Relaxed surfaces of InGeSe3 (R-3)

Miller indices refer to the conventional cell with roughly a = 6.6 Å, c = 21.9 Å. A slab's termination, or an adsorbate's site, needn't be the most stable one. Unless it was free, the lattice is the bulk crystal's, which may come from another functional.

A (0001) slab (4 Ge, 4 In and 12 Se atoms), relaxed in r2SCAN:
20
Lattice="6.6323 0 0 -3.3162 5.7438 0 0 0 24.9211" pbc="T T F"
Se 2.286 0.001 7.172
Se 5.488 1.979 7.172
Se 2.174 3.763 7.172
Ge 0 0 7.773
In 3.316 1.915 8.945
In 0 3.829 8.942
Ge 0 0 10.141
Se 1.144 1.986 10.724
Se -2.168 3.76 10.724
Se 1.024 5.742 10.724
Se 2.168 0.069 14.197
Se 5.488 1.843 14.197
Se 2.292 3.831 14.197
Ge 0 3.829 14.78
In 0 0 15.979
In 3.316 1.915 15.976
Ge 0 3.829 17.148
Se 4.458 0.066 17.749
Se 1.144 1.85 17.749
Se 4.346 3.828 17.749
